Relaxed structures from a DFT study of an O vacancy near the interface of Hf0.5Zr0.5O2/SiO2 on Si(001)

They can include metastable forms and reference structures, such as a clean host or a free molecule. Learned potentials proposed many of the starting structures, and made any amorphous part.

A periodic cell (H4Hf17O129Si122Zr16, charge +1, net moment 1 μB), relaxed in r2SCAN:
288
Lattice="10.8885 0 0 0 10.8885 0 1.0861 -0.355 38.0228" pbc="T T T"
O 2.893 2.762 0.129
O 8.392 8.196 0.17
Si 4.066 3.895 0.28
Si 9.551 9.337 0.288
Si 2.068 7.09 0.356
Si 4.153 9.439 0.41
Si 1.638 1.767 0.451
Si 7.279 7.046 0.475
Si 7.548 1.849 0.604
Si 9.237 3.609 0.624
Si 0.306 8.178 1.547
Si 2.88 0.088 1.627
Si 8.538 0.068 1.729
Si 5.712 2.836 1.666
Si 3.075 5.505 1.716
Si 5.688 8.24 1.725
Si 8.364 5.44 1.782
Si 0.152 2.805 1.882
Si 4.32 1.42 2.986
Si 9.839 6.832 3.001
Si 1.588 9.563 3.008
Si 7.085 9.61 3.046
Si 1.613 4.203 3.082
Si 4.4 6.845 3.118
Si 9.833 1.335 3.215
Si 6.979 4.161 3.155
Si 5.679 0.063 4.387
Si 2.976 2.776 4.386
Si 8.393 2.752 4.444
Si 2.97 8.222 4.389
Si 8.453 8.202 4.371
Si 0.306 -0.023 4.502
Si 0.262 5.528 4.45
Si 5.694 5.51 4.537
Si 1.654 1.405 5.796
Si 7.029 1.401 5.786
Si 4.302 4.117 5.807
Si 9.78 4.127 5.783
Si 1.62 6.881 5.789
Si 7.106 6.873 5.81
Si 9.781 9.529 5.803
Si 4.336 9.577 5.769
Si 8.407 0.029 7.118
Si 0.257 2.757 7.139
Si 5.681 2.761 7.146
Si 2.956 5.501 7.141
Si 5.708 8.223 7.146
Si 2.997 0.047 7.167
Si 8.437 5.482 7.171
Si 0.252 8.189 7.171
Si 4.359 1.407 8.532
Si 9.761 1.388 8.485
Si 1.607 4.142 8.498
Si 7.044 4.111 8.506
Si 4.339 6.837 8.5
Si 9.79 6.835 8.546
Si 1.615 9.557 8.508
Si 7.073 9.578 8.512
Si 11.098 0.003 9.84
Si 2.996 2.808 9.845
Si 5.735 0.048 9.879
Si 8.388 2.73 9.861
Si 5.689 5.47 9.871
Si 11.14 5.465 9.893
Si 2.991 8.202 9.866
Si 8.41 8.204 9.886
Si 1.604 1.402 11.085
Si 9.726 4.104 11.206
Si 1.625 6.84 11.23
Si 7.031 6.841 11.231
Si 4.394 9.555 11.209
Si 7.069 1.38 11.298
Si 4.357 4.126 11.283
Si 9.747 9.559 11.28
Si 3.004 0.102 12.414
Si 11.099 2.673 12.447
Si 3.001 5.529 12.618
Si 8.379 5.482 12.582
Si 5.717 8.198 12.645
Si 11.146 8.19 12.593
Si 8.367 -0.02 12.711
Si 5.715 2.745 12.668
Si 1.567 4.054 13.73
Si 1.707 9.621 13.761
Si 4.32 1.323 13.944
Si 9.825 1.34 13.944
Si 9.769 6.829 13.949
Si 7.053 4.14 14.034
Si 4.292 6.928 14.062
Si 7.036 9.499 14.17
Si 2.66 2.519 15.075
Si 10.974 5.196 15.091
Si 0.594 0.192 15.183
Si 8.765 2.99 15.194
Si 3.315 8.779 15.234
Si 5.885 5.772 15.327
Si 5.127 10.412 15.261
Si 8.265 7.856 15.468
O 1.605 1.397 15.639
O 9.883 4.096 15.714
O 7.086 6.777 15.798
H 0.876 5.824 16.174
O 3.1 3.322 16.424
O 8.186 2.216 16.518
O 11.233 10.251 16.587
H 5.398 -0.043 16.663
O 5.152 5.393 16.741
O 2.519 8.638 16.702
O 8.936 8.112 16.963
Si 1.312 9.347 17.543
Si 7.875 2.71 18.019
Si 2.607 3.37 17.958
O 6.483 3.534 17.973
O 10.044 5.908 17.987
O 1.079 3.959 18.071
Si 5.316 4.637 18.143
Si 9.809 7.501 18.188
O 11.249 8.237 18.244
O 9.233 3.467 18.537
O 2.684 1.891 18.589
Si 10.517 4.488 18.622
O 3.829 4.204 18.661
O 1.998 10.234 18.718
O 7.501 1.465 18.959
O 5.918 5.569 19.336
Si 2.081 0.742 19.527
O 9.021 7.712 19.631
O 0.574 1.238 19.909
O 6.667 10.051 19.978
Si 7.55 0.516 20.244
O 10.757 4.743 20.204
O 9.136 0.192 20.465
Si 6.368 5.177 20.834
O 2.939 0.579 20.891
Si 10.397 0.981 21.064
O 7.828 4.56 21.122
Si 9.222 7.968 21.217
Hf 6.008 8.78 21.302
O 5.322 4.113 21.516
O 7.092 1.196 21.632
O 6.34 6.642 21.56
O 10.415 8.916 21.567
Zr 9.745 4.432 21.797
O 3.309 5.703 21.777
O 10.031 2.365 21.907
O 4.171 8.199 22.014
O 7.869 8.55 22.032
O 9.366 6.576 22.103
O 2.857 3.125 22.249
O 1.576 7.616 22.237
Si 3.942 4.309 22.296
O 11.045 0.243 22.365
Si 3.047 7.124 22.472
O 5.413 10.254 22.562
Hf 3.145 1.003 22.796
Zr 0.695 9.185 23.146
O 11.327 4.763 23.153
Zr 7.601 6.589 23.341
O 2.582 9.94 23.318
Hf 6.584 0.844 23.51
O 4.908 1.935 23.546
O 1.586 1.765 23.787
O 8.88 4.816 23.949
Hf 10.424 1.491 23.959
O 8.409 1.938 24.023
O 3.896 4.507 23.973
O 6.484 4.997 23.965
O 3.372 7.118 24.142
Zr 4.465 9.163 24.143
Hf 1.851 3.778 24.198
O 5.906 7.567 24.153
Zr 10.481 5.966 24.728
O 11.474 7.797 24.73
O 8.755 7.375 24.821
O 10.53 10.567 24.786
O 6.274 10.14 24.865
O 3.751 0.346 25.08
Zr 7.551 3.573 25.077
Hf 5.045 5.927 25.105
O 10.953 3.059 25.275
O 1.452 5.445 25.484
O 6.558 1.681 25.551
Zr 4.52 2.247 25.701
O 2.66 2.983 25.964
O 3.616 8.789 26.012
O 5.613 4.037 26.085
Hf 2.13 7.318 26.089
O 6.654 6.379 26.54
O 9.842 5.93 26.639
O 3.87 6.152 26.733
O 8.509 9.601 26.706
Zr 6.767 -0.22 26.764
Hf 8.427 7.443 26.821
Hf 10.452 10.365 26.837
O 1.371 0.739 26.867
O 1.232 9.1 26.925
Zr 3.009 10.5 26.922
O 7.995 3.753 26.998
O 9.838 1.407 27.077
Hf 0.85 2.663 27.159
O 4.634 1.018 27.403
O 5.904 9.13 27.687
Zr 6.555 4.901 27.998
O 1.781 6.787 28.084
O 10.018 7.869 28.088
O 7.199 1.126 28.253
O 10.36 3.867 28.28
O 2.162 3.691 28.362
Hf 8.838 2.452 28.473
Zr 3.25 5.322 28.544
O 4.85 3.874 28.635
O 8.119 6.141 28.632
Hf 10.047 5.829 28.863
O 2.702 9.826 28.89
O 10.539 10.296 28.926
Zr 0.836 8.514 29.05
Zr 5.525 1.898 29.301
O 11.668 1.83 29.44
O 7.249 3.414 29.453
Hf 5.777 8.712 29.592
O 5.54 6.416 29.74
O 3.588 1.603 29.908
O 5.328 -0.185 29.978
O 11.07 6.97 30.238
O 7.617 8.836 30.2
Hf 2.169 2.962 30.329
O 9.154 1.869 30.381
O 2.623 5.106 30.381
Hf 3.384 10.498 30.598
Zr 10.773 0.446 30.665
O 9.493 4.686 30.83
O 4.153 8.604 30.807
O 0.929 9.423 30.963
O 5.763 2.518 31.329
Si 5.812 6.121 31.377
Zr 7.86 3.222 31.497
O 1.864 0.94 31.726
O 6.838 4.973 31.726
O 0.927 3.708 31.817
Si 7.72 8.537 31.8
O 6.336 7.595 32.024
O 3.421 3.441 32.09
Si 10.47 4.566 32.103
O 4.429 6.072 32.238
O 9.086 7.849 32.184
O 9.718 -0.003 32.323
Hf 11.088 7.962 32.254
O 2.226 7.339 32.423
Zr 2.39 5.263 32.504
Si 4.742 2.676 32.599
O 7.324 9.876 32.614
O 7.72 1.682 32.73
O 11.12 5.892 32.742
O 3.147 9.908 32.749
Hf 3.981 8.033 32.884
O 4.177 1.196 32.985
Si 8.3 0.221 33.081
Si 2.689 0.534 33.113
O 9.646 3.676 33.216
O 5.375 3.402 33.906
O 11.187 8.93 33.977
O 1.908 0.755 34.464
O 2.578 5.264 34.45
O 8.283 0.149 34.702
O 3.741 7.56 34.781
Si 10.017 3.477 34.868
O 11.526 2.867 35.127
O 3.477 2.571 35.41
O 8.772 2.619 35.397
Si 5.099 2.874 35.448
O 9.517 7.554 35.401
O 9.912 4.964 35.475
Si 2.667 6.523 35.474
Si 10.955 8.32 35.451
O 6.2 1.658 35.58
Si 1.965 1.962 35.567
Si 8.757 6.14 35.578
Si 7.805 1.336 35.695
O 1.235 7.232 35.676
O 5.437 3.877 36.686
O 10.98 9.344 36.729
O 1.884 1.299 37.033
O 2.985 5.942 36.951
O 7.98 6.073 37.013
O 8.143 0.865 37.184
H 5.883 9.666 37.224
H 10.83 3.629 37.312
O 4.153 7.954 37.938

A periodic cell (H4Hf17O129Si122Zr16), relaxed in r2SCAN:
288
Lattice="10.8885 0 0 0 10.8885 0 1.0861 -0.355 38.0228" pbc="T T T"
O 2.885 2.765 0.146
O 8.369 8.206 0.204
Si 4.059 3.898 0.277
Si 9.533 9.33 0.272
Si 1.626 1.77 0.444
Si 7.258 7.022 0.368
Si 2.053 7.091 0.359
Si 4.149 9.433 0.41
Si 7.544 1.848 0.59
Si 9.227 3.615 0.609
Si 0.289 8.178 1.543
Si 2.871 0.087 1.62
Si 8.531 0.067 1.72
Si 5.707 2.835 1.658
Si 8.337 5.449 1.743
Si 3.068 5.506 1.715
Si 5.697 8.217 1.693
Si 0.137 2.806 1.873
Si 4.312 1.42 2.978
Si 9.818 6.822 2.982
Si 1.576 9.562 3
Si 7.07 9.602 3.025
Si 1.602 4.202 3.074
Si 6.977 4.166 3.138
Si 4.397 6.852 3.106
Si 9.82 1.335 3.207
Si 5.673 0.058 4.374
Si 2.967 2.776 4.378
Si 8.382 2.754 4.436
Si 0.248 5.529 4.438
Si 2.961 8.221 4.381
Si 8.441 8.2 4.355
Si 0.295 -0.023 4.494
Si 5.686 5.509 4.524
Si 1.645 1.403 5.788
Si 7.019 1.398 5.776
Si 4.295 4.117 5.798
Si 9.772 4.127 5.776
Si 1.61 6.879 5.778
Si 7.098 6.872 5.8
Si 9.77 9.525 5.792
Si 4.328 9.577 5.761
Si 8.398 0.027 7.11
Si 0.249 2.757 7.133
Si 5.674 2.759 7.138
Si 2.948 5.501 7.133
Si 5.701 8.222 7.138
Si 2.99 0.046 7.16
Si 8.428 5.482 7.164
Si 0.243 8.188 7.162
Si 4.352 1.406 8.527
Si 9.753 1.386 8.478
Si 1.6 4.141 8.493
Si 7.037 4.109 8.501
Si 4.332 6.836 8.494
Si 9.783 6.835 8.54
Si 1.607 9.555 8.502
Si 7.065 9.576 8.506
Si 11.091 0.003 9.836
Si 2.989 2.807 9.842
Si 5.728 0.047 9.876
Si 8.383 2.729 9.857
Si 5.683 5.469 9.867
Si 11.134 5.465 9.89
Si 2.985 8.201 9.862
Si 8.403 8.203 9.882
Si 1.598 1.401 11.083
Si 9.721 4.103 11.204
Si 1.62 6.84 11.228
Si 7.025 6.838 11.229
Si 4.388 9.554 11.207
Si 7.063 1.379 11.295
Si 4.352 4.126 11.281
Si 9.742 9.558 11.277
Si 2.998 0.101 12.414
Si 11.096 2.673 12.448
Si 2.997 5.529 12.619
Si 8.373 5.479 12.583
Si 5.713 8.196 12.645
Si 11.142 8.19 12.591
Si 8.363 -0.021 12.709
Si 5.71 2.746 12.667
Si 1.565 4.053 13.733
Si 1.702 9.62 13.764
Si 4.314 1.323 13.942
Si 9.821 1.339 13.945
Si 9.765 6.827 13.947
Si 7.048 4.137 14.039
Si 4.288 6.928 14.066
Si 7.034 9.498 14.17
Si 2.658 2.519 15.081
Si 10.969 5.194 15.091
Si 0.591 0.193 15.186
Si 8.762 2.986 15.199
Si 3.313 8.782 15.237
Si 5.883 5.772 15.334
Si 5.125 10.413 15.258
Si 8.267 7.856 15.471
O 1.601 1.398 15.64
O 9.878 4.096 15.713
O 7.085 6.777 15.799
H 0.869 5.824 16.176
O 3.1 3.316 16.433
O 8.193 2.209 16.527
O 11.233 10.256 16.593
H 5.396 -0.041 16.661
O 2.52 8.649 16.707
O 5.154 5.399 16.751
O 8.94 8.107 16.965
Si 1.314 9.356 17.552
Si 7.881 2.71 18.028
Si 2.611 3.369 17.97
O 6.488 3.533 17.963
O 10.052 5.911 17.999
O 1.084 3.962 18.078
Si 5.324 4.638 18.152
Si 9.813 7.504 18.197
O 11.252 8.242 18.247
O 9.239 3.471 18.537
O 2.688 1.894 18.607
Si 10.523 4.49 18.638
O 3.836 4.204 18.665
O 1.999 10.243 18.727
O 7.502 1.473 18.975
O 5.934 5.562 19.344
Si 2.088 0.744 19.551
O 9.024 7.723 19.635
O 0.582 1.241 19.933
O 6.676 10.057 19.992
O 10.764 4.74 20.217
Si 7.556 0.524 20.263
O 9.144 0.207 20.476
Si 6.388 5.179 20.847
O 2.949 0.576 20.909
Si 10.402 0.989 21.09
O 7.846 4.553 21.126
Si 9.233 7.977 21.224
Hf 6.021 8.786 21.322
O 5.333 4.122 21.523
O 6.366 6.649 21.56
O 10.432 8.919 21.564
O 7.098 1.201 21.65
Zr 9.761 4.44 21.824
O 3.317 5.707 21.774
O 10.044 2.376 21.928
O 4.181 8.201 22.004
O 7.887 8.565 22.046
O 9.372 6.582 22.103
O 1.587 7.622 22.236
O 2.872 3.123 22.257
Si 3.949 4.314 22.301
O 11.039 0.244 22.39
Si 3.057 7.129 22.471
O 5.419 10.261 22.577
Hf 3.161 1.007 22.822
O 11.345 4.773 23.173
Zr 0.701 9.181 23.16
O 2.585 9.938 23.324
Zr 7.621 6.603 23.361
Hf 6.596 0.843 23.536
O 4.926 1.944 23.565
O 1.595 1.77 23.797
Hf 10.437 1.493 23.996
O 8.421 1.938 24.033
O 3.901 4.522 23.972
O 8.897 4.822 23.96
O 6.503 5.003 23.953
O 3.386 7.126 24.139
O 5.92 7.577 24.147
Hf 1.865 3.781 24.223
Zr 4.471 9.168 24.154
O 11.49 7.786 24.736
Zr 10.49 5.961 24.771
O 8.771 7.38 24.843
O 10.542 10.563 24.801
O 6.279 10.139 24.882
O 3.754 0.348 25.071
Zr 7.559 3.574 25.083
Hf 5.064 5.927 25.101
O 10.973 3.069 25.298
O 1.465 5.444 25.515
O 6.576 1.675 25.568
Zr 4.538 2.237 25.73
O 2.682 2.979 25.978
O 3.632 8.792 26.021
O 5.63 4.032 26.064
Hf 2.157 7.317 26.103
O 6.676 6.358 26.525
O 9.835 5.927 26.669
O 3.891 6.134 26.719
O 8.522 9.6 26.721
Zr 6.768 -0.236 26.793
O 1.38 0.751 26.865
Hf 8.427 7.448 26.85
O 1.233 9.1 26.924
Hf 10.46 10.375 26.86
Zr 3.003 10.499 26.931
O 8.01 3.747 27
O 9.846 1.415 27.078
Hf 0.875 2.681 27.2
O 4.651 0.982 27.404
O 5.928 9.094 27.699
Zr 6.563 4.882 27.997
O 1.884 6.845 28.108
O 10.024 7.853 28.118
O 7.212 1.113 28.269
O 10.36 3.874 28.301
O 2.181 3.746 28.372
Hf 8.849 2.444 28.49
O 4.866 3.83 28.602
Zr 3.321 5.372 28.59
O 8.085 6.159 28.658
Hf 10.016 5.82 28.916
O 2.699 9.845 28.89
O 10.55 10.301 28.936
Zr 0.849 8.502 29.064
Zr 5.537 1.895 29.32
O 11.689 1.838 29.415
O 7.265 3.405 29.455
Hf 5.781 8.722 29.619
O 5.428 6.359 29.676
O 3.592 1.605 29.91
O 5.324 -0.193 29.98
O 7.648 8.913 30.138
O 11.122 6.933 30.227
Hf 2.183 2.982 30.321
O 9.182 1.884 30.396
O 2.665 5.112 30.402
Hf 3.376 10.497 30.609
Zr 10.786 0.452 30.677
O 9.485 4.709 30.834
O 4.134 8.608 30.812
O 0.943 9.418 30.966
O 5.76 2.51 31.329
Si 5.776 6.105 31.322
Zr 7.869 3.228 31.532
O 6.797 4.953 31.636
O 1.856 0.94 31.727
Si 7.754 8.537 31.724
O 0.922 3.722 31.786
O 6.352 7.602 31.838
O 3.414 3.434 32.097
Si 10.462 4.571 32.112
O 9.12 7.84 32.067
O 4.439 6.089 32.249
O 9.718 -0.016 32.315
Hf 11.099 7.963 32.281
O 2.23 7.335 32.433
Zr 2.384 5.259 32.52
Si 4.737 2.668 32.599
O 7.34 9.834 32.596
O 7.703 1.646 32.705
O 11.131 5.889 32.746
O 3.131 9.905 32.757
Hf 3.972 8.032 32.906
O 4.172 1.184 32.971
Si 8.295 0.193 33.076
Si 2.68 0.533 33.119
O 9.644 3.644 33.188
O 5.374 3.393 33.897
O 11.164 8.91 33.988
O 1.901 0.764 34.466
O 2.592 5.265 34.457
O 8.254 0.125 34.694
O 3.717 7.573 34.795
Si 10 3.523 34.882
O 11.526 2.886 35.119
Si 8.519 6.128 35.328
O 3.477 2.571 35.405
O 8.793 2.582 35.374
Si 5.101 2.879 35.443
O 9.469 7.531 35.406
O 9.871 4.986 35.467
Si 2.645 6.527 35.484
Si 10.881 8.266 35.459
O 6.2 1.661 35.578
Si 1.953 1.984 35.56
Si 7.807 1.331 35.682
O 1.217 7.227 35.676
O 5.423 3.875 36.69
O 10.964 9.326 36.723
O 1.879 1.313 37.028
O 2.973 5.941 36.958
O 7.931 6.076 36.952
O 8.133 0.858 37.178
H 5.865 9.668 37.222
H 10.82 3.641 37.299
O 4.133 7.959 37.948

A periodic cell (H4Hf17O129Si122Zr16, charge +2), relaxed in r2SCAN:
288
Lattice="10.8885 0 0 0 10.8885 0 1.0861 -0.355 38.0228" pbc="T T T"
O 2.962 2.641 0.188
Si 9.601 9.115 0.247
Si 4.119 3.787 0.318
Si 2.113 6.972 0.329
Si 4.206 9.334 0.435
Si 1.722 1.626 0.494
Si 7.185 6.803 0.632
Si 7.557 1.666 0.674
Si 9.254 3.399 0.763
Si 0.35 8.025 1.556
Si 5.736 2.692 1.721
Si 3.086 5.378 1.718
Si 8.522 10.705 1.724
Si 2.928 10.841 1.676
Si 5.717 8.166 1.806
Si 0.209 2.616 1.946
Si 8.368 5.242 1.886
Si 4.341 1.292 3.038
Si 9.848 6.707 3.025
Si 1.612 9.425 3.03
Si 1.639 4.07 3.109
Si 4.417 6.696 3.137
Si 7.115 9.472 3.149
Si 9.858 1.113 3.211
Si 6.979 3.979 3.243
Si 2.994 2.651 4.423
Si 2.991 8.082 4.408
Si 8.482 8.055 4.434
Si 5.69 10.832 4.443
Si 8.427 2.56 4.461
Si 0.278 5.391 4.466
Si 0.329 10.703 4.54
Si 5.701 5.372 4.578
Si 1.664 1.275 5.815
Si 7.052 1.262 5.832
Si 4.31 3.987 5.846
Si 9.796 3.978 5.788
Si 1.634 6.747 5.806
Si 7.115 6.733 5.848
Si 4.344 9.442 5.798
Si 9.806 9.389 5.851
Si 0.274 2.629 7.158
Si 5.7 2.637 7.171
Si 8.453 5.336 7.184
Si 2.964 5.375 7.168
Si 0.276 8.051 7.202
Si 5.721 8.096 7.172
Si 3.008 10.811 7.186
Si 8.427 10.783 7.155
Si 4.37 1.287 8.546
Si 9.774 1.269 8.507
Si 1.614 4.019 8.519
Si 7.056 3.988 8.528
Si 4.346 6.717 8.52
Si 1.626 9.437 8.527
Si 7.083 9.453 8.536
Si 9.801 6.701 8.559
Si 5.747 -0.063 9.891
Si 8.4 2.614 9.876
Si 3.009 2.691 9.858
Si 11.149 5.345 9.91
Si 5.702 5.355 9.883
Si 3.003 8.091 9.88
Si 8.425 8.081 9.896
Si 11.112 10.775 9.855
Si 1.614 1.29 11.094
Si 9.728 3.995 11.216
Si 1.631 6.734 11.235
Si 7.037 6.732 11.238
Si 4.399 9.454 11.213
Si 7.076 1.272 11.309
Si 4.368 4.016 11.291
Si 9.756 9.446 11.287
Si 3.016 -0.001 12.425
Si 11.104 2.565 12.444
Si 3.012 5.429 12.614
Si 8.386 5.38 12.587
Si 5.723 8.104 12.636
Si 11.158 8.086 12.6
Si 5.726 2.643 12.677
Si 8.375 10.762 12.712
Si 1.568 3.959 13.709
Si 1.709 9.525 13.767
Si 9.825 1.244 13.942
Si 9.771 6.734 13.949
Si 4.328 1.228 13.952
Si 7.052 4.052 14.037
Si 4.288 6.851 14.044
Si 7.033 9.404 14.161
Si 2.659 2.434 15.059
Si 10.988 5.104 15.079
Si 0.596 0.107 15.178
Si 8.773 2.907 15.182
Si 3.319 8.695 15.242
Si 5.876 5.703 15.304
Si 5.135 10.319 15.265
Si 8.26 7.772 15.453
O 1.609 1.311 15.625
O 9.902 4 15.701
O 7.09 6.684 15.795
H 0.909 5.731 16.148
O 3.079 3.27 16.392
O 8.188 2.148 16.509
O 11.234 10.173 16.582
H 5.42 -0.143 16.666
O 5.077 5.368 16.692
O 2.532 8.574 16.715
O 8.931 8.075 16.933
Si 1.313 9.278 17.544
Si 2.582 3.317 17.925
O 6.479 3.561 17.876
O 10.019 5.855 17.902
Si 7.842 2.698 17.981
O 1.054 3.904 18.047
Si 5.273 4.614 18.09
Si 9.802 7.445 18.15
O 11.249 8.16 18.229
O 2.658 1.832 18.537
O 9.2 3.436 18.531
O 3.805 4.147 18.629
Si 10.492 4.454 18.576
O 1.972 10.178 18.726
O 7.397 1.49 18.93
O 5.857 5.564 19.274
Si 2.039 0.709 19.495
O 9.016 7.643 19.592
O 11.419 1.222 19.85
O 6.6 10.067 19.922
O 10.718 4.766 20.148
Si 7.49 0.524 20.194
O 9.079 0.201 20.374
Si 6.268 5.216 20.786
O 2.884 0.591 20.869
Si 10.329 0.995 20.989
O 7.744 4.667 21.128
Si 9.208 7.972 21.164
Hf 5.937 8.816 21.255
O 5.254 4.135 21.481
O 6.2 6.68 21.502
O 10.375 8.959 21.488
O 7.065 1.211 21.588
Zr 9.674 4.435 21.716
O 9.944 2.383 21.815
O 3.259 5.739 21.771
O 7.82 8.524 21.93
O 4.084 8.257 21.961
O 9.389 6.61 22.105
O 2.789 3.173 22.22
O 1.495 7.626 22.238
O 10.961 0.285 22.313
Si 3.888 4.341 22.285
Si 2.984 7.169 22.44
O 5.374 10.294 22.512
Hf 3.087 1.055 22.762
O 11.241 4.752 23.053
Zr 11.532 9.263 23.081
Zr 7.52 6.597 23.228
O 2.531 9.989 23.283
Hf 6.526 0.906 23.459
O 4.851 1.996 23.473
O 1.512 1.802 23.733
Hf 10.353 1.537 23.905
O 8.808 4.867 23.878
O 8.349 2 23.98
O 3.845 4.527 23.966
O 6.402 5.045 23.951
Hf 1.768 3.823 24.143
O 3.318 7.172 24.108
O 5.846 7.612 24.082
Zr 4.419 9.212 24.091
Zr 10.433 6.098 24.497
O 8.655 7.463 24.675
O 11.394 7.937 24.686
O 10.477 10.627 24.749
O 6.197 10.221 24.82
O 3.689 0.442 25.036
Zr 7.505 3.648 25.043
Hf 4.985 6.004 25.092
O 10.89 3.079 25.233
O 1.369 5.547 25.31
O 6.482 1.784 25.485
Zr 4.452 2.37 25.622
O 2.572 3.063 25.919
Hf 2.045 7.396 26.006
O 3.578 8.853 25.952
O 5.548 4.14 26.11
O 9.826 6.057 26.429
O 6.567 6.522 26.518
O 8.397 9.715 26.603
Zr 6.685 -0.085 26.708
O 3.742 6.246 26.697
Hf 8.372 7.564 26.665
Hf 10.382 10.355 26.788
O 1.322 0.775 26.851
O 1.264 9.184 26.886
Zr 2.995 10.577 26.867
O 7.959 3.876 26.95
O 9.782 1.435 27.072
Hf 0.787 2.677 27.107
O 4.563 1.177 27.353
O 5.804 9.303 27.666
O 10.031 8.123 27.79
O 1.495 6.717 27.947
Zr 6.56 5.065 27.998
O 7.117 1.27 28.187
O 10.327 3.98 28.23
O 2.131 3.663 28.32
Hf 8.783 2.545 28.413
Zr 3.132 5.313 28.439
Hf 10.219 6.008 28.499
O 8.239 6.26 28.477
O 4.811 4.09 28.672
O 2.703 9.883 28.855
O 10.516 10.375 28.885
Zr 11.71 8.669 28.985
Zr 5.457 2.018 29.264
O 11.575 1.948 29.446
O 7.208 3.544 29.403
Hf 5.782 8.873 29.572
O 5.704 6.638 29.747
O 5.276 -0.021 29.947
O 3.515 1.722 29.873
O 10.921 7.153 30.105
O 9.039 1.87 30.288
O 2.449 5.204 30.288
O 7.584 9.06 30.267
Hf 2.084 3.05 30.354
Hf 3.334 -0.272 30.566
Zr 10.704 0.545 30.616
O 4.183 8.756 30.804
O 0.943 9.54 30.903
O 9.427 4.547 31.209
O 5.745 2.544 31.318
Zr 7.801 3.324 31.423
Si 5.853 6.292 31.377
O 1.818 1.062 31.702
O 6.776 5.069 31.736
Si 7.696 8.734 31.862
O 3.477 3.616 31.995
O 0.961 3.767 31.964
O 4.41 6.24 32.139
O 6.347 7.746 32.114
Hf 11.057 8.05 32.15
O 9.067 8.028 32.205
O 9.755 0.116 32.317
Si 10.504 4.587 32.378
Zr 2.409 5.407 32.422
O 2.224 7.486 32.366
Si 4.728 2.793 32.576
O 11.161 6.034 32.685
O 3.117 10.04 32.727
O 7.347 10.077 32.703
O 7.856 1.902 32.8
Hf 3.974 8.175 32.854
O 4.104 1.347 32.982
Si 8.379 0.406 33.112
Si 2.635 0.659 33.09
O 9.913 3.926 33.725
O 5.364 3.473 33.915
O 11.195 9.031 33.907
O 2.584 5.332 34.379
O 1.868 0.871 34.455
O 8.504 0.352 34.727
O 3.77 7.623 34.753
Si 10.223 3.634 35.295
O 9.577 7.541 35.318
Si 11.007 8.394 35.347
Si 2.705 6.567 35.416
O 3.593 2.512 35.499
Si 5.188 2.9 35.453
O 11.71 2.972 35.477
O 6.363 1.76 35.552
O 1.283 7.319 35.636
Si 2.081 1.94 35.672
Si 7.958 1.456 35.772
O 8.939 2.766 35.756
O 10.184 5.088 36.052
Si 9.355 6.408 36.413
O 10.931 9.29 36.729
O 5.482 3.851 36.752
O 2.986 5.931 36.884
O 2.025 1.115 37.063
O 7.913 6.03 37.064
O 8.151 0.792 37.221
H 5.954 9.555 37.259
H 10.904 3.398 37.486
O 9.708 7.294 37.912
O 4.224 7.833 37.977
